Relaxed surfaces of InOTi3 (Pm-3m)

Miller indices refer to the conventional cell with roughly a = 4.2 Å. A slab's termination, or an adsorbate's site, needn't be the most stable one. Unless it was free, the lattice is the bulk crystal's, which may come from another functional.

A (100) slab (3 In, 3 O and 9 Ti atoms, net moment 5.9 μB), relaxed in r2SCAN with the first 5 atoms held:
15
Lattice="4.2015 0 0 0 4.2015 0 0 0 25.2038" pbc="T T F"
In 0 0 11.552
Ti 2.101 2.101 11.552
Ti 2.101 0 13.652
Ti 0 2.101 13.652
O 2.101 2.101 13.652
In 0 0 7.288
Ti 2.101 2.101 7.457
Ti 2.101 0 9.396
Ti 0 2.101 9.396
O 2.101 2.101 9.485
In 0 0 15.712
Ti 2.101 2.101 15.766
Ti 2.101 0 17.646
Ti 0 2.101 17.646
O 2.101 2.101 17.994

A (111) slab (5 In, 5 O and 15 Ti atoms, net moment 15.8 μB), relaxed in r2SCAN with the first 10 atoms held:
25
Lattice="5.9419 0 0 2.9709 5.1458 0 0 0 25.6159" pbc="T T F"
In 0 0 10.989
Ti 2.971 0 10.989
Ti 1.485 2.573 10.989
Ti 4.456 2.573 10.989
O 2.971 1.715 12.202
Ti 1.485 0.858 13.414
Ti 4.456 0.858 13.414
Ti 2.971 3.431 13.414
In 5.942 3.431 13.414
O 0 0 14.627
O 0 0 7.752
In 2.971 1.715 8.511
Ti 5.942 1.777 8.534
Ti 4.51 4.257 8.534
Ti 7.374 4.257 8.534
O 5.942 3.431 9.786
Ti 5.942 1.704 15.844
Ti 4.446 4.294 15.844
Ti 7.437 4.294 15.844
In 2.971 1.715 15.852
O 5.942 3.431 17.03
Ti 4.458 2.574 18.219
Ti 7.425 2.574 18.219
Ti 5.942 5.144 18.219
In 0 0 18.454

A (211) slab (6 In, 6 O and 18 Ti atoms, net moment 17.5 μB), relaxed in r2SCAN with the first 13 atoms held:
30
Lattice="5.9419 0 0 0 7.2773 0 0 0 24.9916" pbc="T T F"
In 0 2.426 10.781
Ti 2.971 2.426 10.781
O 0 6.064 10.781
Ti 1.485 4.852 11.638
Ti 4.456 4.852 11.638
Ti 0 0 12.496
In 2.971 0 12.496
O 2.971 3.639 12.496
Ti 1.485 2.426 13.353
Ti 4.456 2.426 13.353
O 0 1.213 14.211
In 0 4.852 14.211
Ti 2.971 4.852 14.211
In 0 0.119 7.321
Ti 2.971 0.042 7.515
Ti 1.536 2.403 8.24
Ti 4.406 2.403 8.24
In 2.971 4.821 8.975
Ti 0 4.904 9.011
O 2.971 1.203 9.161
Ti 1.485 7.232 9.914
Ti 4.456 7.232 9.914
Ti 1.485 7.265 15.079
Ti 4.457 7.265 15.079
Ti 0 2.344 15.93
In 2.971 2.371 15.977
O 2.971 6.153 15.989
Ti 1.586 4.8 16.645
Ti 4.356 4.8 16.645
O 0 3.891 17.216

A (221) slab (16 In, 16 O and 48 Ti atoms, net moment 38.5 μB), relaxed in r2SCAN:
80
Lattice="5.9419 0 0 0 17.8256 0 0 0 25.9041" pbc="T T F"
In 0 17.792 7.311
Ti 2.971 0.216 7.435
O 2.971 2.08 8.059
Ti 1.561 6.372 8.205
Ti 4.381 6.372 8.205
Ti 1.468 15.498 8.18
Ti 4.474 15.498 8.18
O 0 11.07 8.455
In 0 3.96 8.609
In 2.971 12.991 8.613
Ti 2.971 3.916 8.68
Ti 0 12.991 8.741
Ti 1.469 1.437 9.368
Ti 4.473 1.437 9.368
Ti 1.565 10.411 9.395
Ti 4.377 10.411 9.395
O 0 14.911 9.519
O 2.971 5.849 9.556
In 0 7.926 10.083
Ti 2.971 7.89 10.187
In 2.971 16.878 10.192
Ti 0 16.85 10.328
O 0 1.049 10.827
O 2.971 9.891 10.816
Ti 1.441 5.381 10.853
Ti 4.5 5.381 10.853
Ti 1.484 14.324 10.888
Ti 4.458 14.324 10.888
Ti 2.971 11.906 11.441
In 2.971 2.94 11.489
Ti 0 2.991 11.54
In 0 11.89 11.575
Ti 1.474 9.461 12.227
Ti 4.468 9.461 12.227
Ti 1.449 0.549 12.3
Ti 4.493 0.549 12.3
O 0 4.938 12.291
O 2.971 13.846 12.275
Ti 0 6.947 12.891
In 2.971 6.944 12.899
In 0 15.833 13.005
Ti 2.971 15.83 13.013
O 2.971 0.013 13.614
Ti 1.522 4.402 13.604
Ti 4.42 4.402 13.604
O 0 8.931 13.629
Ti 1.497 13.316 13.677
Ti 4.445 13.316 13.677
In 2.971 10.887 14.329
In 0 2.012 14.415
Ti 2.971 1.961 14.364
Ti 0 10.871 14.463
Ti 1.487 8.453 15.016
Ti 4.455 8.453 15.016
O 2.971 3.903 15.077
O 0 12.887 15.088
Ti 1.53 17.396 15.051
Ti 4.412 17.396 15.051
Ti 2.971 5.927 15.576
In 0 5.899 15.712
Ti 0 14.887 15.717
In 2.971 14.852 15.821
O 0 16.929 16.348
O 2.971 7.866 16.385
Ti 1.502 3.515 16.536
Ti 4.44 3.515 16.536
Ti 1.406 12.366 16.509
Ti 4.536 12.366 16.509
Ti 0 1.036 17.224
Ti 2.971 9.786 17.163
In 2.971 0.991 17.295
In 0 9.787 17.292
O 2.971 11.707 17.449
Ti 1.503 7.279 17.724
Ti 4.439 7.279 17.724
Ti 1.41 16.405 17.699
Ti 4.532 16.405 17.699
O 0 2.871 17.845
Ti 0 4.736 18.469
In 2.971 4.985 18.593
